Relaxed structures: Pm-3n Cr3Si(100) on Fm-3m TbN(100)

5 cells of Cr3Si(100) on 8 of TbN(100), with [02-1] along [001]; the film is strained by −1.6% and −1.6% in the plane and +0.8% along its normal. The learned potential PET-MAD placed the film on the substrate, for up to three pairs of terminations. DFT then relaxed up to 6 Å on each side of the interface, with the rest of the substrate held and the rest of the film rigid, and the same atoms of each slab alone.

The interface (90 Cr, 72 N, 30 Si and 72 Tb atoms), relaxed in r2SCAN+rVV10:
264
Lattice="6.9516 6.9516 0 -6.9516 6.9516 0 0 0 48" pbc="T T F"
N 1.733 1.734 7.125
Tb 0 3.474 7.091
N -1.743 5.21 7.125
N 1.733 5.21 7.125
N 5.209 5.21 7.125
Tb -3.476 6.95 7.091
Tb 0 6.95 7.091
Tb 3.476 6.95 7.091
N -1.743 8.686 7.125
N 1.733 8.686 7.125
N 5.209 8.686 7.125
Tb -3.476 10.425 7.091
Tb 0 10.425 7.091
Tb 3.476 10.425 7.091
N 1.733 12.162 7.125
Tb 0 13.901 7.091
N -0.006 3.474 9.448
N 3.47 3.474 9.448
N -3.481 6.95 9.448
N -0.006 6.95 9.448
N 3.47 6.95 9.448
N 6.946 6.95 9.448
N -0.005 10.426 9.448
N 3.47 10.426 9.448
Tb -1.734 1.739 9.464
Tb -5.21 5.214 9.464
Tb -1.734 5.214 9.464
Tb 1.742 5.214 9.464
Tb -5.21 8.69 9.464
Tb -1.734 8.69 9.464
Tb 1.742 8.69 9.464
Tb -1.734 12.166 9.464
Tb 0 0 11.907
N -1.738 1.738 11.907
N 1.738 1.738 11.907
Tb -3.476 3.476 11.907
Tb 0 3.476 11.907
Tb 3.476 3.476 11.907
N -5.214 5.214 11.907
N -1.738 5.214 11.907
N 1.738 5.214 11.907
N 5.214 5.214 11.907
Tb -3.476 6.952 11.907
Tb 0 6.952 11.907
Tb 3.476 6.952 11.907
N -1.738 8.69 11.907
N 1.738 8.69 11.907
Tb 0 10.427 11.907
N 0 0 14.365
Tb -1.738 1.738 14.365
Tb 1.738 1.738 14.365
N -3.476 3.476 14.365
N 0 3.476 14.365
N 3.476 3.476 14.365
Tb -5.214 5.214 14.365
Tb -1.738 5.214 14.365
Tb 1.738 5.214 14.365
Tb 5.214 5.214 14.365
N -3.476 6.952 14.365
N 0 6.952 14.365
N 3.476 6.952 14.365
Tb -1.738 8.69 14.365
Tb 1.738 8.69 14.365
N 0 10.427 14.365
Tb 0 0 16.823
N -1.738 1.738 16.823
N 1.738 1.738 16.823
Tb -3.476 3.476 16.823
Tb 0 3.476 16.823
Tb 3.476 3.476 16.823
N -5.214 5.214 16.823
N -1.738 5.214 16.823
N 1.738 5.214 16.823
N 5.214 5.214 16.823
Tb -3.476 6.952 16.823
Tb 0 6.952 16.823
Tb 3.476 6.952 16.823
N -1.738 8.69 16.823
N 1.738 8.69 16.823
Tb 0 10.427 16.823
N 0 0 19.281
Tb -1.738 1.738 19.281
Tb 1.738 1.738 19.281
N -3.476 3.476 19.281
N 0 3.476 19.281
N 3.476 3.476 19.281
Tb -5.214 5.214 19.281
Tb -1.738 5.214 19.281
Tb 1.738 5.214 19.281
Tb 5.214 5.214 19.281
N -3.476 6.952 19.281
N 0 6.952 19.281
N 3.476 6.952 19.281
Tb -1.738 8.69 19.281
Tb 1.738 8.69 19.281
N 0 10.427 19.281
Tb 0 0 21.738
N -1.738 1.738 21.738
N 1.738 1.738 21.738
Tb -3.476 3.476 21.738
Tb 0 3.476 21.738
Tb 3.476 3.476 21.738
N -5.214 5.214 21.738
N -1.738 5.214 21.738
N 1.738 5.214 21.738
N 5.214 5.214 21.738
Tb -3.476 6.952 21.738
Tb 0 6.952 21.738
Tb 3.476 6.952 21.738
N -1.738 8.69 21.738
N 1.738 8.69 21.738
Tb 0 10.427 21.738
Tb 1.715 1.736 24.146
Tb -1.675 8.719 24.134
N -3.493 3.501 24.247
N -0.022 3.476 24.234
Tb -1.724 5.202 24.16
Tb 1.735 5.182 24.188
N 0.046 6.938 24.207
N 3.465 6.943 24.221
N -3.455 6.952 24.167
N 6.891 6.953 24.176
Tb 1.744 8.727 24.207
Tb 5.175 8.715 24.181
N -3.467 10.409 24.209
N 0.026 10.443 24.191
Tb -1.737 12.125 24.172
Tb 1.722 12.146 24.189
N -1.634 8.7 26.415
N 1.687 1.699 26.52
Tb 6.753 6.912 26.518
Tb -3.307 7.051 26.486
N 1.819 5.099 26.629
N -5.255 5.296 26.555
Tb 3.434 6.888 26.579
Tb 0.071 7.019 26.592
N 5.07 8.718 26.623
Tb -3.392 10.276 26.623
Tb -0.034 3.456 26.741
N -1.666 5.32 26.714
Tb -3.541 3.589 26.774
N 1.758 8.679 26.842
N -1.787 12.072 26.807
Tb -0.038 10.358 26.94
Cr -5.222 6.011 28.244
Cr -5.381 8.151 28.26
Cr 2.048 5.024 28.483
Cr -1.528 5.701 28.538
Cr 4.838 8.585 28.473
Cr 1.856 8.488 28.782
Cr -1.831 12.049 28.764
Si -0.873 7.974 29.453
Si -2.098 3.762 29.648
Si 3.479 6.746 29.584
Cr 5.971 6.96 29.635
Cr -3.298 7.739 29.641
Cr 1.02 6.507 29.73
Cr -0.259 2.143 29.761
Si 2.133 2.735 29.778
Cr 0.279 4.331 29.758
Cr -3.781 5.494 29.796
Cr -2.401 9.863 29.754
Cr 2.417 10.391 29.758
Si 0.515 12.018 29.829
Cr -0.093 9.98 30.606
Cr -5.555 7.322 30.71
Cr 2.787 4.702 30.781
Cr -1.436 5.951 30.836
Cr 4.181 8.72 30.791
Si -0.701 1.075 31.914
Cr -1.061 3.521 31.942
Si 0.684 5.27 31.939
Cr 4.507 6.31 31.89
Si -3.518 6.654 31.926
Cr 2.401 7.01 31.922
Cr 0.3 7.674 31.899
Cr -1.768 8.375 31.898
Cr -3.826 9.106 31.941
Si 2.026 9.39 31.888
Si -2.079 10.847 31.895
Cr 1.022 2.844 31.959
Cr -3.147 4.185 31.956
Cr 1.728 11.81 31.97
Cr -0.372 12.563 31.976
Cr 2.778 4.575 33.04
Cr -5.581 7.339 33.005
Cr 4.143 8.726 33.044
Cr -0.032 10.111 32.992
Cr -1.42 5.956 33.054
Cr -0.371 2.125 34.177
Si 2.064 2.476 34.175
Si -2.107 3.866 34.175
Cr 0.329 4.218 34.175
Cr -3.843 5.608 34.175
Cr 1.019 6.296 34.177
Si 3.454 6.647 34.175
Cr 5.89 6.998 34.175
Cr -3.152 7.686 34.177
Si -0.717 8.037 34.175
Cr 1.719 8.389 34.175
Cr -2.452 9.779 34.175
Cr 2.41 10.467 34.177
Cr -1.761 11.857 34.177
Si 0.674 12.208 34.175
Cr 2.759 4.563 35.299
Cr -1.412 5.953 35.299
Cr -5.583 7.343 35.299
Cr 4.149 8.734 35.299
Cr -0.022 10.124 35.299
Si -0.717 1.087 36.415
Cr 1.015 2.827 36.412
Cr -1.058 3.518 36.412
Cr -3.156 4.218 36.412
Si 0.674 5.258 36.415
Cr 4.503 6.299 36.412
Si -3.497 6.649 36.415
Cr 2.405 6.998 36.412
Cr 0.332 7.689 36.412
Cr -1.766 8.389 36.412
Cr -3.839 9.079 36.412
Si 2.064 9.429 36.415
Si -2.107 10.82 36.415
Cr 1.722 11.86 36.412
Cr -0.375 12.559 36.412
Cr 2.759 4.562 37.564
Cr -1.412 5.952 37.564
Cr -5.583 7.343 37.564
Cr 4.149 8.733 37.564
Cr -0.022 10.123 37.564
Si 2.063 2.478 38.607
Si -2.108 3.868 38.607
Si 3.454 6.649 38.607
Si -0.717 8.039 38.607
Si 0.673 12.21 38.607
Cr -0.379 2.101 38.658
Cr 0.336 4.244 38.657
Cr -3.835 5.635 38.657
Cr 1.012 6.272 38.658
Cr 5.897 7.025 38.657
Cr -3.159 7.662 38.658
Cr 1.726 8.415 38.657
Cr -2.445 9.806 38.657
Cr 2.402 10.443 38.658
Cr -1.769 11.833 38.658
Cr 2.76 4.564 39.94
Cr -1.412 5.954 39.94
Cr -5.582 7.345 39.94
Cr 4.15 8.735 39.94
Cr -0.021 10.125 39.94
Cr 0.975 2.839 40.722
Cr -1.019 3.501 40.721
Cr -3.196 4.229 40.722
Cr 4.542 6.282 40.721
Cr 2.365 7.01 40.722
Cr 0.371 7.672 40.721
Cr -1.806 8.4 40.722
Cr -3.8 9.062 40.721
Cr 1.761 11.843 40.721
Cr -0.415 12.571 40.722
Si -0.719 1.086 40.971
Si 0.672 5.257 40.971
Si -3.499 6.648 40.971
Si 2.062 9.428 40.971
Si -2.109 10.819 40.971

The strained slab of Pm-3n Cr3Si(100) alone (90 Cr and 30 Si atoms), relaxed in r2SCAN+rVV10:
120
Lattice="6.9516 6.9516 0 -6.9516 6.9516 0 0 0 25.6" pbc="T T F"
Cr 2.719 5.017 6.661
Cr -1.457 6.409 6.664
Cr -5.598 7.79 6.662
Cr 4.111 9.185 6.662
Cr -0.019 10.565 6.661
Si 2.041 2.927 7.522
Si -2.131 4.316 7.523
Si 3.429 7.097 7.522
Si -0.741 8.489 7.523
Si 0.646 12.661 7.522
Cr -0.389 2.564 7.684
Cr 0.297 4.681 7.684
Cr 5.17 5.346 7.681
Cr -3.872 6.07 7.681
Cr 0.997 6.734 7.686
Cr 5.859 7.463 7.686
Cr -3.171 8.125 7.684
Cr 1.691 8.851 7.679
Cr -2.483 10.24 7.685
Cr 2.39 10.907 7.686
Cr 2.735 5.011 8.735
Cr -1.438 6.403 8.74
Cr -5.607 7.793 8.736
Cr 4.124 9.184 8.739
Cr -0.046 10.574 8.734
Si -0.741 1.537 9.906
Cr 1.007 3.272 9.858
Cr -1.099 3.973 9.859
Cr -3.165 4.662 9.859
Cr -5.27 5.362 9.859
Si 0.65 5.707 9.907
Cr 4.463 6.753 9.858
Si -3.523 7.098 9.905
Cr 2.397 7.443 9.859
Cr 0.29 8.143 9.859
Cr -1.775 8.834 9.859
Cr -3.879 9.534 9.858
Si 2.037 9.878 9.905
Si -2.131 11.27 9.904
Cr -0.384 13.005 9.858
Cr 2.736 5.012 11.042
Cr -1.437 6.403 11.042
Cr -5.607 7.793 11.041
Cr 4.124 9.183 11.042
Cr -0.048 10.574 11.041
Cr -0.396 2.576 12.139
Si 2.039 2.927 12.138
Si -2.132 4.317 12.138
Cr 0.304 4.668 12.138
Cr 5.165 5.356 12.139
Cr -3.867 6.059 12.138
Cr 0.994 6.747 12.139
Si 3.429 7.098 12.138
Cr 5.865 7.449 12.138
Cr -3.176 8.137 12.139
Si -0.742 8.488 12.138
Cr 1.694 8.839 12.138
Cr -2.477 10.23 12.138
Cr 2.385 10.918 12.139
Si 0.649 12.659 12.138
Cr 2.734 5.013 13.262
Cr -1.437 6.404 13.262
Cr -5.608 7.794 13.262
Cr 4.124 9.184 13.262
Cr -0.047 10.575 13.262
Si -0.742 1.538 14.378
Cr 0.99 3.278 14.375
Cr -1.083 3.969 14.375
Cr -3.181 4.668 14.375
Cr -5.254 5.359 14.375
Si 0.649 5.709 14.378
Cr 4.478 6.749 14.375
Si -3.522 7.099 14.378
Cr 2.38 7.449 14.375
Cr 0.307 8.14 14.375
Cr -1.791 8.839 14.375
Cr -3.864 9.53 14.375
Si 2.039 9.88 14.378
Si -2.132 11.27 14.378
Cr -0.4 13.01 14.375
Cr 2.734 5.013 15.527
Cr -1.437 6.403 15.527
Cr -5.608 7.793 15.527
Cr 4.124 9.184 15.527
Cr -0.047 10.574 15.527
Cr -0.404 2.551 16.621
Si 2.038 2.928 16.57
Si -2.132 4.319 16.57
Cr 0.311 4.695 16.62
Cr 5.158 5.332 16.621
Cr -3.86 6.085 16.62
Cr 0.987 6.722 16.621
Si 3.429 7.099 16.57
Cr 5.872 7.476 16.62
Cr -3.184 8.113 16.621
Si -0.742 8.49 16.57
Cr 1.701 8.866 16.62
Cr -2.47 10.256 16.62
Cr 2.377 10.893 16.621
Si 0.648 12.661 16.57
Cr 2.735 5.015 17.903
Cr -1.436 6.405 17.903
Cr -5.607 7.795 17.903
Cr 4.125 9.185 17.903
Cr -0.046 10.576 17.903
Cr 0.95 3.289 18.685
Cr -1.044 3.952 18.683
Cr -3.221 4.68 18.685
Cr -5.215 5.342 18.683
Cr 4.517 6.733 18.683
Cr 2.341 7.46 18.685
Cr 0.346 8.123 18.683
Cr -1.83 8.851 18.685
Cr -3.825 9.513 18.683
Cr -0.44 13.022 18.685
Si -0.743 1.537 18.934
Si 0.647 5.708 18.934
Si -3.524 7.098 18.934
Si 2.037 9.879 18.934
Si -2.134 11.269 18.934

The interface (90 Cr, 72 N, 30 Si and 72 Tb atoms), relaxed in r2SCAN+rVV10:
264
Lattice="6.9516 6.9516 0 -6.9516 6.9516 0 0 0 48" pbc="T T F"
N 1.733 1.734 6.921
Tb 0 3.474 6.887
N -1.743 5.21 6.921
N 1.733 5.21 6.921
N 5.209 5.21 6.921
Tb -3.476 6.95 6.887
Tb 0 6.95 6.887
Tb 3.476 6.95 6.887
N -1.743 8.686 6.921
N 1.733 8.686 6.921
N 5.209 8.686 6.921
Tb -3.476 10.425 6.887
Tb 0 10.425 6.887
Tb 3.476 10.425 6.887
N 1.733 12.162 6.921
Tb 0 13.901 6.887
N -0.006 3.474 9.243
N 3.47 3.474 9.243
N -3.481 6.95 9.243
N -0.006 6.95 9.243
N 3.47 6.95 9.243
N 6.946 6.95 9.243
N -0.005 10.426 9.243
N 3.47 10.426 9.243
Tb -1.734 1.739 9.26
Tb -5.21 5.214 9.26
Tb -1.734 5.214 9.26
Tb 1.742 5.214 9.26
Tb -5.21 8.69 9.26
Tb -1.734 8.69 9.26
Tb 1.742 8.69 9.26
Tb -1.734 12.166 9.26
Tb 0 0 11.703
N -1.738 1.738 11.703
N 1.738 1.738 11.703
Tb -3.476 3.476 11.703
Tb 0 3.476 11.703
Tb 3.476 3.476 11.703
N -5.214 5.214 11.703
N -1.738 5.214 11.703
N 1.738 5.214 11.703
N 5.214 5.214 11.703
Tb -3.476 6.952 11.703
Tb 0 6.952 11.703
Tb 3.476 6.952 11.703
N -1.738 8.69 11.703
N 1.738 8.69 11.703
Tb 0 10.427 11.703
N 0 0 14.161
Tb -1.738 1.738 14.161
Tb 1.738 1.738 14.161
N -3.476 3.476 14.161
N 0 3.476 14.161
N 3.476 3.476 14.161
Tb -5.214 5.214 14.161
Tb -1.738 5.214 14.161
Tb 1.738 5.214 14.161
Tb 5.214 5.214 14.161
N -3.476 6.952 14.161
N 0 6.952 14.161
N 3.476 6.952 14.161
Tb -1.738 8.69 14.161
Tb 1.738 8.69 14.161
N 0 10.427 14.161
Tb 0 0 16.619
N -1.738 1.738 16.619
N 1.738 1.738 16.619
Tb -3.476 3.476 16.619
Tb 0 3.476 16.619
Tb 3.476 3.476 16.619
N -5.214 5.214 16.619
N -1.738 5.214 16.619
N 1.738 5.214 16.619
N 5.214 5.214 16.619
Tb -3.476 6.952 16.619
Tb 0 6.952 16.619
Tb 3.476 6.952 16.619
N -1.738 8.69 16.619
N 1.738 8.69 16.619
Tb 0 10.427 16.619
N 0 0 19.076
Tb -1.738 1.738 19.076
Tb 1.738 1.738 19.076
N -3.476 3.476 19.076
N 0 3.476 19.076
N 3.476 3.476 19.076
Tb -5.214 5.214 19.076
Tb -1.738 5.214 19.076
Tb 1.738 5.214 19.076
Tb 5.214 5.214 19.076
N -3.476 6.952 19.076
N 0 6.952 19.076
N 3.476 6.952 19.076
Tb -1.738 8.69 19.076
Tb 1.738 8.69 19.076
N 0 10.427 19.076
Tb 0 0 21.534
N -1.738 1.738 21.534
N 1.738 1.738 21.534
Tb -3.476 3.476 21.534
Tb 0 3.476 21.534
Tb 3.476 3.476 21.534
N -5.214 5.214 21.534
N -1.738 5.214 21.534
N 1.738 5.214 21.534
N 5.214 5.214 21.534
Tb -3.476 6.952 21.534
Tb 0 6.952 21.534
Tb 3.476 6.952 21.534
N -1.738 8.69 21.534
N 1.738 8.69 21.534
Tb 0 10.427 21.534
N -3.441 3.454 23.95
Tb 1.75 8.665 23.9
N -0.048 10.445 23.927
Tb 1.704 12.196 23.909
N -0.021 0.03 24.027
Tb -1.703 1.759 23.995
Tb 1.737 1.774 24.043
Tb -1.715 5.19 24.001
Tb 1.749 5.21 24.042
Tb 5.191 5.209 24.003
N -3.485 6.941 23.983
N -0.016 6.924 23.985
N 3.504 6.937 24.018
Tb -1.768 8.701 23.954
N 0.033 3.482 24.09
N 3.462 3.498 24.055
N 1.698 8.706 26.136
N 1.717 12.089 26.176
Tb -3.504 6.833 26.324
N -1.805 8.648 26.284
Tb 0.07 10.413 26.277
Tb 3.3 10.417 26.318
N -1.805 5.137 26.448
Tb 3.467 7.018 26.407
Tb -0.03 7.124 26.382
Tb -0.004 13.839 26.473
N -1.726 1.829 26.578
Tb 0.092 3.603 26.603
N 1.681 5.444 26.629
N -5.108 8.596 26.553
Tb -3.316 10.361 26.629
N -1.668 12.109 26.608
Si -2.04 5.056 28.314
Cr -1.81 2.193 28.374
Cr -4.912 8.345 28.421
Cr 1.64 5.897 28.578
Cr -1.297 11.819 28.752
Si -0.836 9.321 28.94
Cr -2.45 7.532 29.017
Si 1.89 3.628 29.128
Si -6.287 6.415 29.115
Si 3.224 7.849 29.099
Cr 1.008 10.945 29.1
Cr 0.191 1.88 29.228
Cr 3.6 5.416 29.169
Cr -0.533 6.788 29.22
Cr 3.192 10.348 29.259
Cr -0.245 4.332 29.943
Cr -4.098 5.751 29.865
Cr 5.407 7.12 29.919
Cr 1.19 8.549 30.012
Cr -2.921 9.941 29.956
Si -3.668 7.859 31.111
Si -0.912 2.287 31.236
Cr -2.58 4.054 31.236
Si 4.769 5.047 31.219
Cr -1.89 6.097 31.195
Si 0.611 6.409 31.224
Cr -1.194 8.183 31.221
Cr -0.488 10.269 31.209
Cr 0.231 12.332 31.238
Cr 1.552 2.619 31.284
Cr 2.314 4.704 31.28
Cr 3.004 6.785 31.275
Cr -6.076 7.496 31.29
Cr 3.674 8.889 31.263
Si 1.942 10.642 31.273
Cr -0.15 4.362 32.295
Cr -4.297 5.777 32.28
Cr 5.424 7.135 32.296
Cr 1.242 8.534 32.291
Cr -2.935 9.912 32.262
Cr -2.589 7.505 33.442
Cr 0.2 1.933 33.466
Cr -1.879 2.63 33.496
Si 1.943 3.67 33.482
Si -2.228 5.068 33.464
Cr 3.684 5.403 33.469
Cr 1.592 6.107 33.493
Si -6.399 6.442 33.479
Cr -0.491 6.799 33.454
Si 3.337 7.84 33.475
Cr -4.654 8.185 33.475
Si -0.843 9.233 33.458
Cr 2.987 10.274 33.478
Cr 0.894 10.965 33.48
Cr -1.193 11.659 33.482
Cr -0.144 4.365 34.599
Cr -4.315 5.755 34.599
Cr 5.418 7.146 34.599
Cr 1.247 8.536 34.599
Cr -2.924 9.926 34.599
Si -0.838 2.281 35.723
Cr 1.597 2.633 35.723
Cr -2.574 4.023 35.723
Cr 2.288 4.711 35.725
Si 4.723 5.062 35.723
Cr -1.883 6.101 35.725
Si 0.552 6.452 35.723
Cr 2.988 6.804 35.723
Cr -6.054 7.492 35.725
Si -3.619 7.843 35.723
Cr -1.183 8.194 35.723
Cr 3.678 8.882 35.725
Cr -0.492 10.272 35.725
Si 1.942 10.623 35.723
Cr 0.207 12.365 35.723
Cr -0.142 4.366 36.8
Cr -4.313 5.756 36.8
Cr 5.42 7.146 36.8
Cr 1.249 8.537 36.8
Cr -2.922 9.927 36.8
Si 1.944 3.673 37.935
Si -2.227 5.063 37.935
Si -6.398 6.453 37.935
Si 3.334 7.844 37.935
Si -0.837 9.234 37.935
Cr 0.197 1.937 37.973
Cr -1.873 2.627 37.974
Cr 3.688 5.408 37.974
Cr 1.587 6.108 37.973
Cr -0.483 6.798 37.974
Cr -2.584 7.498 37.973
Cr -4.654 8.188 37.974
Cr 2.978 10.279 37.973
Cr 0.907 10.969 37.974
Cr -1.193 11.669 37.973
Cr -0.143 4.366 39.128
Cr -4.314 5.756 39.128
Cr 5.418 7.147 39.128
Cr 1.248 8.537 39.128
Cr -2.923 9.927 39.128
Cr 1.623 2.714 40.19
Cr -2.548 4.104 40.19
Cr 2.262 4.629 40.193
Cr -1.909 6.019 40.193
Cr 3.013 6.885 40.19
Cr -6.08 7.41 40.193
Cr -1.158 8.275 40.19
Cr 3.653 8.8 40.193
Cr -0.518 10.19 40.193
Cr 0.233 12.446 40.19
Si -0.839 2.282 40.265
Si 4.723 5.063 40.265
Si 0.552 6.453 40.265
Si -3.619 7.844 40.265
Si 1.942 10.624 40.265
Cr -0.145 4.366 41.157
Cr -4.316 5.756 41.157
Cr 5.416 7.146 41.157
Cr 1.245 8.537 41.157
Cr -2.926 9.927 41.157

The strained slab of Pm-3n Cr3Si(100) alone (90 Cr and 30 Si atoms), relaxed in r2SCAN+rVV10:
120
Lattice="6.9516 6.9516 0 -6.9516 6.9516 0 0 0 25.6" pbc="T T F"
Si 1.938 3.674 6.623
Si -2.233 5.064 6.623
Si -6.404 6.454 6.623
Si 3.328 7.844 6.623
Si -0.843 9.235 6.623
Cr 0.201 1.929 6.895
Cr -1.886 2.638 6.895
Cr 3.675 5.418 6.895
Cr 1.592 6.1 6.895
Cr -0.496 6.809 6.895
Cr -2.579 7.49 6.895
Cr -4.667 8.199 6.895
Cr 2.982 10.271 6.895
Cr 0.894 10.98 6.895
Cr -1.189 11.661 6.895
Cr -0.147 4.368 7.715
Cr -4.318 5.759 7.715
Cr 5.414 7.149 7.715
Cr 1.243 8.539 7.715
Cr -2.928 9.93 7.715
Si -0.843 2.283 9.026
Cr 1.596 2.646 8.975
Cr -2.575 4.036 8.975
Cr 2.28 4.701 8.975
Si 4.718 5.064 9.026
Cr -1.891 6.092 8.975
Si 0.548 6.454 9.026
Cr 2.987 6.817 8.975
Cr -6.062 7.482 8.975
Si -3.623 7.844 9.026
Cr -1.184 8.207 8.975
Cr 3.67 8.872 8.975
Cr -0.501 10.263 8.975
Si 1.938 10.625 9.026
Cr 0.206 12.378 8.975
Cr -0.148 4.369 10.048
Cr -4.319 5.759 10.048
Cr 5.414 7.149 10.048
Cr 1.243 8.54 10.048
Cr -2.928 9.93 10.048
Cr 0.199 1.938 11.246
Cr -1.884 2.628 11.246
Si 1.938 3.674 11.216
Si -2.233 5.064 11.216
Cr 3.677 5.409 11.246
Cr 1.589 6.109 11.246
Si -6.404 6.455 11.216
Cr -0.494 6.799 11.246
Cr -2.582 7.499 11.246
Si 3.328 7.845 11.216
Cr -4.665 8.19 11.246
Si -0.843 9.235 11.216
Cr 2.98 10.28 11.246
Cr 0.896 10.97 11.246
Cr -1.191 11.67 11.246
Cr -0.148 4.368 12.361
Cr -4.319 5.758 12.361
Cr 5.413 7.149 12.361
Cr 1.242 8.539 12.361
Cr -2.929 9.929 12.361
Si -0.842 2.284 13.485
Cr 1.593 2.635 13.485
Cr -2.578 4.026 13.485
Cr 2.284 4.714 13.487
Si 4.719 5.065 13.485
Cr -1.887 6.104 13.487
Si 0.548 6.455 13.485
Cr 2.983 6.806 13.485
Cr -6.058 7.494 13.487
Si -3.623 7.845 13.485
Cr -1.188 8.197 13.485
Cr 3.674 8.885 13.487
Cr -0.497 10.275 13.487
Si 1.938 10.626 13.485
Cr 0.203 12.368 13.485
Cr -0.146 4.369 14.562
Cr -4.317 5.759 14.562
Cr 5.415 7.149 14.562
Cr 1.244 8.539 14.562
Cr -2.926 9.93 14.562
Cr 0.193 1.94 15.735
Cr -1.877 2.63 15.736
Si 1.939 3.676 15.697
Si -2.232 5.066 15.697
Cr 3.684 5.411 15.736
Cr 1.583 6.111 15.735
Si -6.402 6.456 15.697
Cr -0.487 6.801 15.736
Cr -2.588 7.501 15.735
Si 3.33 7.846 15.697
Cr -4.658 8.191 15.736
Si -0.841 9.237 15.697
Cr 2.974 10.282 15.735
Cr 0.903 10.972 15.736
Cr -1.197 11.672 15.735
Cr -0.147 4.369 16.89
Cr -4.318 5.759 16.89
Cr 5.414 7.15 16.89
Cr 1.243 8.54 16.89
Cr -2.928 9.93 16.89
Si -0.843 2.285 18.027
Cr 1.619 2.717 17.952
Cr -2.552 4.107 17.952
Cr 2.258 4.632 17.955
Si 4.718 5.066 18.027
Cr -1.913 6.022 17.955
Si 0.548 6.456 18.027
Cr 3.009 6.888 17.952
Cr -6.084 7.413 17.955
Si -3.623 7.846 18.027
Cr -1.162 8.278 17.952
Cr 3.649 8.803 17.955
Cr -0.522 10.193 17.955
Si 1.938 10.627 18.027
Cr 0.228 12.449 17.952
Cr -0.15 4.369 18.919
Cr -4.321 5.759 18.919
Cr 5.412 7.149 18.919
Cr 1.241 8.54 18.919
Cr -2.93 9.93 18.919
